Relaxed structures from a DFT study of Ir(C2H4)2 adsorbed on Si-terminated IrSi(011) (axes b < a < c)

They can include metastable forms and reference structures, such as a clean host or a free molecule. Learned potentials proposed many of the starting structures, and made any amorphous part.

A slab (C4H8Ir49Si48), relaxed in rev-vdW-DF2 with the first 48 atoms held:
109
Lattice="13.176 0 0 -5.5698 11.9409 0 0 0 25" pbc="T T F"
Si 6.923 2.416 6
Si -0.296 2.818 6
Si 2.237 5.401 6
Si 8.194 5.803 6
Si -2.449 8.386 6
Si 3.507 8.788 6
Si 6.04 11.371 6
Si -1.179 11.774 6
Ir 0.398 0.6 6.788
Ir 4.62 2.107 6.788
Ir 8.888 3.585 6.788
Ir -0.066 5.092 6.788
Ir 4.201 6.571 6.788
Ir 8.423 8.078 6.788
Ir -0.485 9.556 6.788
Ir 3.737 11.063 6.788
Ir 6.696 0.194 7.05
Ir 10.963 1.672 7.05
Ir 2.009 3.179 7.05
Ir 6.277 4.657 7.05
Ir -2.677 6.164 7.05
Ir 1.59 7.643 7.05
Ir 5.812 9.15 7.05
Ir -3.096 10.628 7.05
Si 2.703 0.961 7.837
Si 8.66 1.364 7.837
Si 11.193 3.947 7.837
Si 3.973 4.349 7.837
Si 6.506 6.932 7.837
Si -0.713 7.334 7.837
Si 1.82 9.917 7.837
Si 7.777 10.319 7.837
Si 12.434 0.724 8.916
Si 5.215 1.126 8.916
Si 7.747 3.709 8.916
Si 0.528 4.111 8.916
Si 3.061 6.694 8.916
Si 9.018 7.096 8.916
Si -1.625 9.68 8.916
Si 4.331 10.082 8.916
Ir 10.131 0.415 9.704
Ir 1.222 1.894 9.704
Ir 5.444 3.401 9.704
Ir 9.712 4.879 9.704
Ir 0.758 6.386 9.704
Ir 5.025 7.864 9.704
Ir -3.929 9.371 9.704
Ir 0.339 10.849 9.704
Ir 7.52 1.497 9.911
Ir -1.378 2.977 9.915
Ir 2.833 4.482 9.912
Ir 7.113 5.96 9.914
Ir -1.852 7.48 9.924
Ir 2.436 8.95 9.899
Ir 6.634 10.454 9.913
Ir -2.255 11.932 9.907
Si 3.514 2.264 10.738
Si 9.501 2.645 10.738
Si -1.173 5.254 10.737
Si 4.818 5.633 10.726
Si 7.302 8.242 10.743
Si 0.146 8.632 10.684
Si 2.617 11.228 10.745
Si -4.559 11.605 10.721
Si 0.095 2.105 11.878
Si 6.125 2.47 11.876
Si 8.57 5.098 11.884
Si 1.413 5.44 11.892
Si 3.893 8.09 11.854
Si -3.279 8.411 11.867
Si -0.76 11.047 11.892
Si 5.237 11.42 11.878
Ir 1.574 7.769 12.454
Ir -3.09 10.759 12.534
Ir 6.833 0.263 12.61
Ir 10.958 1.814 12.579
Ir 2.154 3.233 12.58
Ir 6.271 4.803 12.578
Ir -2.546 6.2 12.557
Ir 5.94 9.216 12.604
Ir -1.031 8.775 12.707
Ir 4.191 1.303 12.794
Ir 8.357 2.849 12.795
Ir -0.508 4.285 12.784
Ir 3.67 5.838 12.772
Ir 7.973 7.286 12.799
Ir 3.285 10.264 12.788
Ir 7.484 11.804 12.783
Si 9.081 0.607 13.414
Si 1.856 1.013 13.399
Si 4.399 3.593 13.409
Si 10.328 4.01 13.416
Si 5.633 6.999 13.412
Si 8.205 9.571 13.413
Si 0.952 10.028 13.545
Si -0.338 6.533 13.556
Ir 0.533 8.196 14.961
H 2.597 6.388 15.292
H -1.272 10.169 15.734
C 1.806 6.738 15.962
H -2.006 7.795 15.954
C -0.654 9.468 16.299
H 1.207 5.943 16.416
C -1.071 8.117 16.419
H 2.777 8.636 16.407
C 1.909 7.999 16.603
H -0.027 9.922 17.069
H -0.764 7.524 17.285
H 1.437 8.158 17.576

A slab (C4H8Ir49Si48), relaxed in rev-vdW-DF2 with the first 48 atoms held:
109
Lattice="13.176 0 0 -5.5698 11.9409 0 0 0 25" pbc="T T F"
Si 6.923 2.416 6
Si -0.296 2.818 6
Si 2.237 5.401 6
Si 8.194 5.803 6
Si -2.449 8.386 6
Si 3.507 8.788 6
Si 6.04 11.371 6
Si -1.179 11.774 6
Ir 0.398 0.6 6.788
Ir 4.62 2.107 6.788
Ir 8.888 3.585 6.788
Ir -0.066 5.092 6.788
Ir 4.201 6.571 6.788
Ir 8.423 8.078 6.788
Ir -0.485 9.556 6.788
Ir 3.737 11.063 6.788
Ir 6.696 0.194 7.05
Ir 10.963 1.672 7.05
Ir 2.009 3.179 7.05
Ir 6.277 4.657 7.05
Ir -2.677 6.164 7.05
Ir 1.59 7.643 7.05
Ir 5.812 9.15 7.05
Ir -3.096 10.628 7.05
Si 2.703 0.961 7.837
Si 8.66 1.364 7.837
Si 11.193 3.947 7.837
Si 3.973 4.349 7.837
Si 6.506 6.932 7.837
Si -0.713 7.334 7.837
Si 1.82 9.917 7.837
Si 7.777 10.319 7.837
Si 12.434 0.724 8.916
Si 5.215 1.126 8.916
Si 7.747 3.709 8.916
Si 0.528 4.111 8.916
Si 3.061 6.694 8.916
Si 9.018 7.096 8.916
Si -1.625 9.68 8.916
Si 4.331 10.082 8.916
Ir 10.131 0.415 9.704
Ir 1.222 1.894 9.704
Ir 5.444 3.401 9.704
Ir 9.712 4.879 9.704
Ir 0.758 6.386 9.704
Ir 5.025 7.864 9.704
Ir -3.929 9.371 9.704
Ir 0.339 10.849 9.704
Ir 7.524 1.505 9.915
Ir -1.36 3.01 9.949
Ir 2.833 4.476 9.922
Ir 7.109 5.96 9.911
Ir -1.847 7.48 9.914
Ir 2.432 8.959 9.926
Ir 6.64 10.458 9.915
Ir -2.26 11.931 9.908
Si 9.508 2.657 10.739
Si -1.184 5.291 10.749
Si 7.318 8.239 10.74
Si 0.128 8.633 10.741
Si 2.624 11.24 10.744
Si -4.551 11.604 10.739
Si 3.515 2.264 10.757
Si 4.801 5.638 10.762
Si 1.472 5.458 11.828
Si 0.14 2.111 11.867
Si 6.146 2.497 11.88
Si 8.604 5.124 11.883
Si 3.919 8.089 11.881
Si -3.237 8.457 11.879
Si -0.765 11.117 11.882
Si 5.259 11.45 11.879
Ir 1.607 7.787 12.538
Ir 6.855 0.285 12.604
Ir 10.985 1.844 12.584
Ir 6.287 4.848 12.581
Ir -2.505 6.241 12.613
Ir 5.966 9.233 12.585
Ir -3.072 10.805 12.578
Ir 2.15 3.261 12.703
Ir 4.206 1.357 12.826
Ir 8.376 2.882 12.794
Ir -0.452 4.274 12.76
Ir 8.008 7.311 12.802
Ir -1.008 8.86 12.797
Ir 3.319 10.291 12.785
Ir 7.494 11.827 12.804
Ir 3.69 5.852 12.907
Si 9.111 0.636 13.412
Si 1.871 1.027 13.445
Si 4.446 3.624 13.437
Si 10.362 4.034 13.418
Si 5.681 7.033 13.433
Si 8.225 9.595 13.415
Si 0.984 9.994 13.398
Si -0.368 6.698 13.545
Ir 1.351 5.432 14.5
H 0.093 3.054 15.216
H 2.589 7.812 15.277
C 0.641 3.817 15.774
H 3.825 5.721 15.789
C 2.093 7.023 15.843
H -1.079 5.141 15.882
C 2.791 5.827 16.118
C -0.028 5.01 16.15
H 1.468 3.43 16.373
H 1.289 7.366 16.497
H 2.523 5.226 16.991
H 0.276 5.55 17.05

A slab (C4H8Ir49Si48), relaxed in rev-vdW-DF2 with the first 48 atoms held:
109
Lattice="13.176 0 0 -5.5698 11.9409 0 0 0 25" pbc="T T F"
Si 6.923 2.416 6
Si -0.296 2.818 6
Si 2.237 5.401 6
Si 8.194 5.803 6
Si -2.449 8.386 6
Si 3.507 8.788 6
Si 6.04 11.371 6
Si -1.179 11.774 6
Ir 0.398 0.6 6.788
Ir 4.62 2.107 6.788
Ir 8.888 3.585 6.788
Ir -0.066 5.092 6.788
Ir 4.201 6.571 6.788
Ir 8.423 8.078 6.788
Ir -0.485 9.556 6.788
Ir 3.737 11.063 6.788
Ir 6.696 0.194 7.05
Ir 10.963 1.672 7.05
Ir 2.009 3.179 7.05
Ir 6.277 4.657 7.05
Ir -2.677 6.164 7.05
Ir 1.59 7.643 7.05
Ir 5.812 9.15 7.05
Ir -3.096 10.628 7.05
Si 2.703 0.961 7.837
Si 8.66 1.364 7.837
Si 11.193 3.947 7.837
Si 3.973 4.349 7.837
Si 6.506 6.932 7.837
Si -0.713 7.334 7.837
Si 1.82 9.917 7.837
Si 7.777 10.319 7.837
Si 12.434 0.724 8.916
Si 5.215 1.126 8.916
Si 7.747 3.709 8.916
Si 0.528 4.111 8.916
Si 3.061 6.694 8.916
Si 9.018 7.096 8.916
Si -1.625 9.68 8.916
Si 4.331 10.082 8.916
Ir 10.131 0.415 9.704
Ir 1.222 1.894 9.704
Ir 5.444 3.401 9.704
Ir 9.712 4.879 9.704
Ir 0.758 6.386 9.704
Ir 5.025 7.864 9.704
Ir -3.929 9.371 9.704
Ir 0.339 10.849 9.704
Ir 7.525 1.502 9.915
Ir -1.368 2.979 9.928
Ir 2.836 4.491 9.91
Ir 7.11 5.957 9.914
Ir -1.851 7.483 9.904
Ir 2.425 8.942 9.909
Ir 6.639 10.457 9.913
Ir -2.262 11.925 9.912
Si 3.512 2.267 10.723
Si 9.502 2.651 10.737
Si -1.17 5.272 10.692
Si 4.811 5.636 10.737
Si 7.313 8.239 10.73
Si 0.144 8.61 10.728
Si 2.626 11.222 10.741
Si -4.551 11.594 10.74
Si 0.077 2.073 11.863
Si 6.11 2.467 11.878
Si 8.585 5.07 11.899
Si 1.394 5.469 11.899
Si 3.895 8.089 11.876
Si -3.254 8.43 11.853
Si -0.795 11.077 11.874
Si 5.238 11.413 11.883
Ir 2.125 3.241 12.54
Ir -2.55 6.191 12.462
Ir 6.826 0.251 12.584
Ir 10.938 1.807 12.553
Ir 6.264 4.811 12.576
Ir 1.589 7.797 12.591
Ir 5.948 9.207 12.581
Ir -3.094 10.769 12.593
Ir -0.538 4.26 12.716
Ir 4.17 1.325 12.787
Ir 8.338 2.84 12.781
Ir 3.653 5.842 12.793
Ir 7.983 7.282 12.778
Ir -1.023 8.81 12.755
Ir 3.292 10.273 12.8
Ir 7.475 11.799 12.798
Si 9.082 0.61 13.42
Si 1.842 1.03 13.411
Si 4.377 3.605 13.4
Si 5.64 6.997 13.411
Si 8.206 9.555 13.414
Si 0.948 9.976 13.407
Si 10.284 3.957 13.584
Si -0.253 6.623 13.566
Ir -1.658 5.391 14.969
H -2.749 7.882 15.444
H -0.488 2.992 15.664
H 8.997 5.891 15.937
C -2.379 7.104 16.114
C -1.003 3.757 16.251
H 0.716 5.089 16.336
C 9.99 5.969 16.387
C -0.327 4.944 16.628
H -1.632 7.436 16.838
H 11.34 3.387 16.854
H 10.11 5.431 17.332
H -0.627 5.475 17.536

A slab (C4H8Ir49Si48), relaxed in rev-vdW-DF2 with the first 48 atoms held:
109
Lattice="13.176 0 0 -5.5698 11.9409 0 0 0 25" pbc="T T F"
Si 6.923 2.416 6
Si -0.296 2.818 6
Si 2.237 5.401 6
Si 8.194 5.803 6
Si -2.449 8.386 6
Si 3.507 8.788 6
Si 6.04 11.371 6
Si -1.179 11.774 6
Ir 0.398 0.6 6.788
Ir 4.62 2.107 6.788
Ir 8.888 3.585 6.788
Ir -0.066 5.092 6.788
Ir 4.201 6.571 6.788
Ir 8.423 8.078 6.788
Ir -0.485 9.556 6.788
Ir 3.737 11.063 6.788
Ir 6.696 0.194 7.05
Ir 10.963 1.672 7.05
Ir 2.009 3.179 7.05
Ir 6.277 4.657 7.05
Ir -2.677 6.164 7.05
Ir 1.59 7.643 7.05
Ir 5.812 9.15 7.05
Ir -3.096 10.628 7.05
Si 2.703 0.961 7.837
Si 8.66 1.364 7.837
Si 11.193 3.947 7.837
Si 3.973 4.349 7.837
Si 6.506 6.932 7.837
Si -0.713 7.334 7.837
Si 1.82 9.917 7.837
Si 7.777 10.319 7.837
Si 12.434 0.724 8.916
Si 5.215 1.126 8.916
Si 7.747 3.709 8.916
Si 0.528 4.111 8.916
Si 3.061 6.694 8.916
Si 9.018 7.096 8.916
Si -1.625 9.68 8.916
Si 4.331 10.082 8.916
Ir 10.131 0.415 9.704
Ir 1.222 1.894 9.704
Ir 5.444 3.401 9.704
Ir 9.712 4.879 9.704
Ir 0.758 6.386 9.704
Ir 5.025 7.864 9.704
Ir -3.929 9.371 9.704
Ir 0.339 10.849 9.704
Ir 3.313 0.003 9.938
Ir 7.525 1.504 9.915
Ir -1.374 2.98 9.912
Ir 2.837 4.491 9.915
Ir 7.129 5.993 9.941
Ir -1.857 7.46 9.918
Ir 2.421 8.946 9.91
Ir 6.646 10.465 9.914
Si 3.507 2.286 10.745
Si 9.51 2.653 10.741
Si 4.823 5.641 10.735
Si 2.632 11.225 10.741
Si -1.179 5.258 10.764
Si 7.318 8.268 10.757
Si 0.11 8.623 10.77
Si -4.549 11.61 10.755
Si -3.2 8.459 11.83
Si 0.126 2.17 11.886
Si 6.148 2.503 11.878
Si 8.643 5.123 11.872
Si 1.46 5.489 11.88
Si 3.916 8.112 11.875
Si -0.762 11.081 11.883
Si 5.262 11.461 11.874
Ir 6.86 0.291 12.586
Ir 10.996 1.866 12.588
Ir 2.17 3.275 12.61
Ir 6.306 4.841 12.578
Ir 1.618 7.835 12.586
Ir 5.974 9.232 12.598
Ir -3.065 10.757 12.596
Ir -2.528 6.282 12.723
Ir 4.206 1.341 12.785
Ir 8.386 2.891 12.803
Ir -0.482 4.358 12.833
Ir 3.694 5.866 12.793
Ir 8.039 7.28 12.788
Ir 3.334 10.309 12.802
Ir 7.487 11.853 12.805
Ir -0.954 8.861 12.927
Si 9.116 0.655 13.412
Si 1.877 1.039 13.411
Si 4.431 3.626 13.411
Si -0.229 6.624 13.448
Si 5.67 7.027 13.406
Si 1.026 10.03 13.428
Si 10.359 4.035 13.451
Si 8.073 9.688 13.569
Ir -3.284 8.584 14.507
H -1.445 10.585 15.23
H 8.169 6.517 15.284
H -2.591 6.214 15.765
C 8.705 7.294 15.839
C -1.97 9.801 15.776
H -3.801 10.965 15.85
C -3.099 7.111 16.12
C -3.329 10.019 16.128
H -1.331 9.171 16.398
H 8.072 7.899 16.492
H -2.657 7.576 17.004
H -3.744 9.564 17.032

A slab (C4H8Ir49Si48), relaxed in rev-vdW-DF2 with the first 48 atoms held:
109
Lattice="13.176 0 0 -5.5698 11.9409 0 0 0 25" pbc="T T F"
Si 6.923 2.416 6
Si -0.296 2.818 6
Si 2.237 5.401 6
Si 8.194 5.803 6
Si -2.449 8.386 6
Si 3.507 8.788 6
Si 6.04 11.371 6
Si -1.179 11.774 6
Ir 0.398 0.6 6.788
Ir 4.62 2.107 6.788
Ir 8.888 3.585 6.788
Ir -0.066 5.092 6.788
Ir 4.201 6.571 6.788
Ir 8.423 8.078 6.788
Ir -0.485 9.556 6.788
Ir 3.737 11.063 6.788
Ir 6.696 0.194 7.05
Ir 10.963 1.672 7.05
Ir 2.009 3.179 7.05
Ir 6.277 4.657 7.05
Ir -2.677 6.164 7.05
Ir 1.59 7.643 7.05
Ir 5.812 9.15 7.05
Ir -3.096 10.628 7.05
Si 2.703 0.961 7.837
Si 8.66 1.364 7.837
Si 11.193 3.947 7.837
Si 3.973 4.349 7.837
Si 6.506 6.932 7.837
Si -0.713 7.334 7.837
Si 1.82 9.917 7.837
Si 7.777 10.319 7.837
Si 12.434 0.724 8.916
Si 5.215 1.126 8.916
Si 7.747 3.709 8.916
Si 0.528 4.111 8.916
Si 3.061 6.694 8.916
Si 9.018 7.096 8.916
Si -1.625 9.68 8.916
Si 4.331 10.082 8.916
Ir 10.131 0.415 9.704
Ir 1.222 1.894 9.704
Ir 5.444 3.401 9.704
Ir 9.712 4.879 9.704
Ir 0.758 6.386 9.704
Ir 5.025 7.864 9.704
Ir -3.929 9.371 9.704
Ir 0.339 10.849 9.704
Ir 7.537 1.527 9.931
Ir -1.373 2.98 9.913
Ir 2.84 4.492 9.909
Ir -1.846 7.479 9.902
Ir 2.425 8.948 9.916
Ir 6.639 10.452 9.911
Ir -2.261 11.933 9.915
Ir 7.095 5.941 9.977
Si 3.505 2.276 10.726
Si 9.526 2.662 10.746
Si -1.17 5.265 10.736
Si 0.132 8.621 10.747
Si 2.63 11.232 10.738
Si -4.557 11.604 10.745
Si 4.814 5.633 10.767
Si 7.324 8.238 10.775
Si 8.569 5.146 11.838
Si 0.095 2.134 11.875
Si 6.109 2.55 11.875
Si 1.455 5.508 11.883
Si 3.915 8.136 11.872
Si -3.25 8.496 11.878
Si -0.771 11.104 11.879
Si 5.25 11.464 11.878
Ir -2.536 6.293 12.519
Ir 6.839 0.302 12.575
Ir 10.963 1.857 12.591
Ir 2.128 3.276 12.568
Ir 1.61 7.827 12.6
Ir 5.968 9.268 12.597
Ir -3.073 10.825 12.6
Ir 4.183 1.36 12.787
Ir 8.318 2.863 12.757
Ir -0.491 4.33 12.79
Ir 3.697 5.884 12.823
Ir -1 8.866 12.804
Ir 3.31 10.313 12.802
Ir 7.484 11.842 12.804
Ir 6.309 4.824 12.893
Ir 8 7.36 12.911
Si 9.098 0.649 13.418
Si 1.847 1.069 13.424
Si 4.329 3.631 13.395
Si -0.302 6.617 13.409
Si 8.227 9.632 13.445
Si 0.974 10.03 13.411
Si 5.635 7.111 13.46
Si 10.477 3.977 13.563
Ir 8.67 5.076 14.396
C 6.019 4.272 15.03
H 5.309 3.41 15.225
H 7.61 2.852 15.45
H 5.566 5.138 15.529
C 7.38 3.924 15.576
H 9.189 7.47 15.703
H -2.28 5.686 15.964
C 8.873 6.478 16.028
C 9.85 5.453 16.18
H 7.465 4.18 16.647
H 7.974 6.469 16.653
H 9.707 4.659 16.917
